Relaxed structures: F-43m ZnS(111)A on R-3m Sb2Te2Se(0001)

4 cells of ZnS(111)A on 3 of Sb2Te2Se(0001), with [1-10] along [10-10]; the film is strained by −4.2% and −4.2% in the plane and +2.9% along its normal. The learned potential PET-MAD placed the film on the substrate, for up to three pairs of terminations. DFT then relaxed up to 6 Å on each side of the interface, with the rest of the substrate held and the rest of the film rigid, and the same atoms of each slab alone.

The interface (32 S, 18 Sb, 9 Se, 18 Te and 32 Zn atoms), relaxed in r2SCAN+rVV10:
109
Lattice="0 7.273 0 -6.2986 -3.6365 0 0 0 67.2" pbc="T T F"
Te -4.194 -0.001 6.587
Te -6.294 3.635 6.587
Te -2.095 3.635 6.587
Sb -6.295 1.214 8.31
Sb -2.096 1.213 8.31
Sb -4.195 4.85 8.31
Se -6.293 -1.21 10.107
Se -4.193 2.427 10.107
Se -2.094 6.063 10.107
Sb -4.199 0 11.9
Sb 0 0 11.9
Sb -2.099 3.636 11.9
Te -4.199 -2.424 13.635
Te -2.099 1.212 13.635
Te 0 4.849 13.635
Te -2.099 -1.212 16.744
Te -4.199 2.424 16.744
Te 0 2.424 16.744
Sb -4.199 0 18.478
Sb 0 0 18.478
Sb -2.099 3.636 18.478
Se -4.199 -2.424 20.259
Se -2.099 1.212 20.259
Se 0 4.849 20.259
Sb -2.099 -1.212 22.041
Sb -4.199 2.424 22.041
Sb 0 2.424 22.041
Te -4.199 0 23.775
Te 0 0 23.775
Te -2.099 3.636 23.775
Te -4.199 -2.424 26.884
Te -2.099 1.212 26.884
Te 0 4.849 26.884
Sb -2.099 -1.212 28.618
Sb -4.199 2.424 28.618
Sb 0 2.424 28.618
Se -4.187 0.012 30.405
Se -2.095 3.633 30.4
Se -0.013 7.263 30.405
Sb -2.127 1.201 32.178
Sb -4.186 4.831 32.187
Sb -0.005 4.874 32.193
Te -6.282 -1.219 33.905
Te -2.118 -1.216 33.907
Te -4.199 2.431 33.934
Zn -6.053 -1.149 36.957
Zn -5.984 2.242 37.143
Zn -2.655 4.209 37.154
S -4.655 0.517 37.273
S -1.9 2.164 37.289
S -1.834 -1.051 37.379
S -4.903 4.209 37.375
Zn -4.865 0.524 39.594
Zn -1.757 2.342 39.605
Zn -4.891 4.186 39.729
Zn -1.726 6.002 39.68
S -3.843 2.344 40.543
S -0.675 4.156 40.516
S -3.829 -1.269 40.56
S -0.697 0.556 40.562
Zn -3.837 -1.279 42.854
Zn -0.688 0.54 42.854
Zn -3.837 2.358 42.854
Zn -0.688 4.176 42.854
S -5.937 -1.279 43.736
S -2.788 0.54 43.736
S -5.937 2.358 43.736
S -2.788 4.176 43.736
Zn -5.937 -1.279 46.044
Zn -2.788 0.54 46.044
Zn -5.937 2.358 46.044
Zn -2.788 4.176 46.044
S -4.887 0.54 46.926
S -1.738 2.358 46.926
S -4.887 4.176 46.926
S -1.738 5.994 46.926
Zn -4.887 0.54 49.235
Zn -1.738 2.358 49.235
Zn -4.887 4.176 49.235
Zn -1.738 5.994 49.235
S -3.837 -1.279 50.116
S -0.688 0.54 50.116
S -3.837 2.358 50.116
S -0.688 4.176 50.116
Zn -3.837 -1.279 52.425
Zn -0.688 0.54 52.425
Zn -3.837 2.358 52.425
Zn -0.688 4.176 52.425
S -5.937 -1.279 53.306
S -2.788 0.54 53.306
S -5.937 2.358 53.306
S -2.788 4.176 53.306
Zn -5.928 -1.305 55.616
Zn -2.793 0.539 55.606
Zn -5.928 2.381 55.616
Zn -2.82 4.173 55.617
S -4.896 0.538 56.445
S -1.739 2.358 56.446
S -1.743 5.991 56.44
S -4.893 4.175 56.615
Zn -5.033 0.542 58.734
Zn -1.682 2.475 58.737
Zn -1.68 5.88 58.727
Zn -4.901 4.179 58.983
S -3.82 -1.233 59.714
S -0.752 0.537 59.725
S -3.824 2.318 59.717
S -0.702 4.179 59.795
Zn -2.803 0.544 60.625

The strained slab of F-43m ZnS(111)A alone (32 S and 32 Zn atoms), relaxed in r2SCAN+rVV10:
64
Lattice="0 7.273 0 -6.2986 -3.6365 0 0 0 38.4" pbc="T T F"
Zn -6.009 -1.151 7.482
Zn -6 2.235 7.482
Zn -2.631 4.186 7.481
S -1.85 -1.057 7.603
S -4.637 0.538 7.605
S -1.86 2.151 7.6
S -4.879 4.181 7.687
Zn -4.865 0.539 9.917
Zn -1.745 2.344 9.913
Zn -1.74 6.013 9.915
Zn -4.882 4.178 10.04
S -0.685 4.176 10.81
S -3.824 -1.266 10.854
S -0.696 0.543 10.854
S -3.828 2.347 10.854
Zn -3.835 -1.278 13.148
Zn -0.685 0.54 13.148
Zn -3.835 2.358 13.148
Zn -0.685 4.176 13.148
S -5.934 -1.278 14.03
S -2.785 0.54 14.03
S -5.934 2.358 14.03
S -2.785 4.177 14.03
Zn -5.934 -1.278 16.338
Zn -2.785 0.54 16.338
Zn -5.934 2.358 16.338
Zn -2.785 4.176 16.338
S -4.884 0.54 17.22
S -1.735 2.358 17.22
S -4.884 4.177 17.22
S -1.735 5.995 17.22
Zn -4.884 0.54 19.529
Zn -1.735 2.358 19.529
Zn -4.884 4.176 19.529
Zn -1.735 5.995 19.529
S -3.835 -1.278 20.41
S -0.685 0.54 20.41
S -3.835 2.358 20.41
S -0.685 4.177 20.41
Zn -3.835 -1.278 22.719
Zn -0.685 0.54 22.719
Zn -3.835 2.358 22.719
Zn -0.685 4.176 22.719
S -5.934 -1.278 23.6
S -2.785 0.54 23.6
S -5.934 2.358 23.6
S -2.785 4.177 23.6
Zn -5.925 -1.304 25.91
Zn -2.79 0.54 25.9
Zn -5.925 2.381 25.91
Zn -2.817 4.173 25.911
S -4.893 0.538 26.738
S -1.736 2.359 26.74
S -1.74 5.991 26.734
S -4.89 4.175 26.909
Zn -5.03 0.542 29.028
Zn -1.679 2.475 29.031
Zn -1.677 5.88 29.021
Zn -4.898 4.179 29.277
S -3.817 -1.232 30.008
S -0.749 0.538 30.019
S -3.821 2.318 30.011
S -0.699 4.179 30.089
Zn -2.8 0.544 30.919

The interface (32 S, 18 Sb, 9 Se, 18 Te and 32 Zn atoms), relaxed in r2SCAN+rVV10:
109
Lattice="0 7.273 0 -6.2986 -3.6365 0 0 0 69.12" pbc="T T F"
Te -4.194 -0.001 7.237
Te -6.294 3.635 7.237
Te -2.095 3.635 7.237
Sb -6.295 1.214 8.96
Sb -2.096 1.213 8.96
Sb -4.195 4.85 8.96
Se -6.293 -1.21 10.757
Se -4.193 2.427 10.757
Se -2.094 6.063 10.757
Sb -4.199 0 12.551
Sb 0 0 12.551
Sb -2.099 3.636 12.551
Te -4.199 -2.424 14.285
Te -2.099 1.212 14.285
Te 0 4.849 14.285
Te -2.099 -1.212 17.394
Te -4.199 2.424 17.394
Te 0 2.424 17.394
Sb -4.199 0 19.128
Sb 0 0 19.128
Sb -2.099 3.636 19.128
Se -4.199 -2.424 20.91
Se -2.099 1.212 20.91
Se 0 4.849 20.91
Sb -2.099 -1.212 22.691
Sb -4.199 2.424 22.691
Sb 0 2.424 22.691
Te -4.199 0 24.425
Te 0 0 24.425
Te -2.099 3.636 24.425
Te -4.199 -2.424 27.535
Te -2.099 1.212 27.535
Te 0 4.849 27.535
Sb -2.099 -1.212 29.269
Sb -4.199 2.424 29.269
Sb 0 2.424 29.269
Se -2.102 3.633 30.989
Se -4.201 -0.001 31.097
Se -0.003 -0.002 31.088
Sb -4.211 -2.424 32.859
Sb -2.105 1.203 32.862
Sb -0.001 4.85 32.86
Te -6.242 -1.249 34.587
Te -2.105 -1.148 34.589
Te -4.265 2.387 34.586
S -2.11 3.615 36.932
Zn -1.17 1.977 38.366
Zn -3.998 3.618 38.366
Zn -1.162 5.246 38.367
S -0.011 7.25 38.893
Zn -4.209 -0.024 39.293
S -3.138 1.843 39.611
S -0.063 3.609 39.611
S -3.129 5.388 39.612
Zn -0.013 7.248 41.399
Zn -3.17 1.784 41.9
Zn -0.002 3.61 41.9
Zn -3.168 5.441 41.9
S -5.307 -1.923 42.63
S -2.022 -0.024 42.63
S -5.309 1.872 42.63
S -2.113 3.612 42.712
Zn -5.263 -1.844 44.963
Zn -2.114 -0.026 44.963
Zn -5.263 1.793 44.963
Zn -2.114 3.611 44.963
S -4.213 -0.026 45.845
S -1.064 1.793 45.845
S -4.213 3.611 45.845
S -1.064 5.429 45.845
Zn -4.213 -0.026 48.153
Zn -1.064 1.793 48.153
Zn -4.213 3.611 48.153
Zn -1.064 5.429 48.153
S -3.163 1.793 49.035
S -0.014 3.611 49.035
S -3.163 5.429 49.035
S -0.014 7.247 49.035
Zn -3.163 1.793 51.343
Zn -0.014 3.611 51.343
Zn -3.163 5.429 51.343
Zn -0.014 7.247 51.343
S -5.263 -1.844 52.225
S -2.114 -0.026 52.225
S -5.263 1.793 52.225
S -2.114 3.611 52.225
Zn -5.263 -1.844 54.533
Zn -2.114 -0.026 54.533
Zn -5.263 1.793 54.533
Zn -2.114 3.611 54.533
S -4.213 -0.026 55.415
S -1.064 1.793 55.415
S -4.213 3.611 55.415
S -1.064 5.429 55.415
Zn -4.236 -0.024 57.721
Zn -1.062 1.806 57.721
Zn -4.221 3.611 57.727
Zn -1.063 5.412 57.721
S -3.161 1.778 58.613
S -0.021 3.61 58.584
S -3.162 5.444 58.612
S -0.039 7.246 58.611
Zn -3.36 2.119 60.874
Zn -5.94 3.609 60.871
Zn -0.021 3.611 60.904
Zn -3.366 5.099 60.872
S -5.3 -1.804 61.89
S -5.293 1.75 61.888
S -2.072 3.611 61.888

The strained slab of F-43m ZnS(111)A alone (32 S and 32 Zn atoms), relaxed in r2SCAN+rVV10:
64
Lattice="0 7.273 0 -6.2986 -3.6365 0 0 0 38.4" pbc="T T F"
S -3.166 5.427 6.713
Zn -4.032 -0.344 8.318
Zn -4.039 3.928 8.32
Zn -1.434 5.426 8.323
Zn -1.07 1.792 8.888
S -6.263 0.062 9.048
S -3.274 1.792 9.045
S -6.266 3.519 9.047
S -3.169 5.428 9.841
Zn -3.204 1.787 11.434
Zn -0.002 3.636 11.437
Zn -0.002 7.212 11.435
Zn -3.167 5.426 12.051
S -5.269 1.788 12.401
S -5.373 -1.848 12.467
S -2.067 0.061 12.466
S -2.067 3.516 12.467
Zn -5.27 -1.849 14.76
Zn -2.12 -0.031 14.76
Zn -5.27 1.788 14.76
Zn -2.12 3.606 14.76
S -4.22 -0.031 15.642
S -1.07 1.788 15.642
S -4.22 3.606 15.642
S -1.07 5.424 15.642
Zn -4.22 -0.031 17.95
Zn -1.071 1.788 17.95
Zn -4.22 3.606 17.95
Zn -1.071 5.424 17.95
S -3.17 1.788 18.832
S -0.021 3.606 18.832
S -3.17 5.424 18.832
S -0.021 7.242 18.832
Zn -3.17 1.788 21.14
Zn -0.021 3.606 21.14
Zn -3.17 5.424 21.14
Zn -0.021 7.242 21.14
S -5.269 -1.849 22.022
S -2.12 -0.031 22.022
S -5.269 1.788 22.022
S -2.12 3.606 22.022
Zn -5.27 -1.849 24.33
Zn -2.12 -0.031 24.33
Zn -5.27 1.788 24.33
Zn -2.12 3.606 24.33
S -4.22 -0.031 25.212
S -1.07 1.788 25.212
S -4.22 3.606 25.212
S -1.07 5.424 25.212
Zn -4.242 -0.029 27.518
Zn -1.069 1.801 27.517
Zn -4.227 3.606 27.524
Zn -1.069 5.407 27.517
S -3.167 1.774 28.41
S -0.027 3.605 28.381
S -3.169 5.439 28.409
S -0.046 7.241 28.408
Zn -3.366 2.114 30.67
Zn -5.947 3.604 30.668
Zn -0.027 3.606 30.701
Zn -3.372 5.094 30.669
S -5.306 -1.809 31.687
S -5.3 1.745 31.685
S -2.079 3.605 31.684
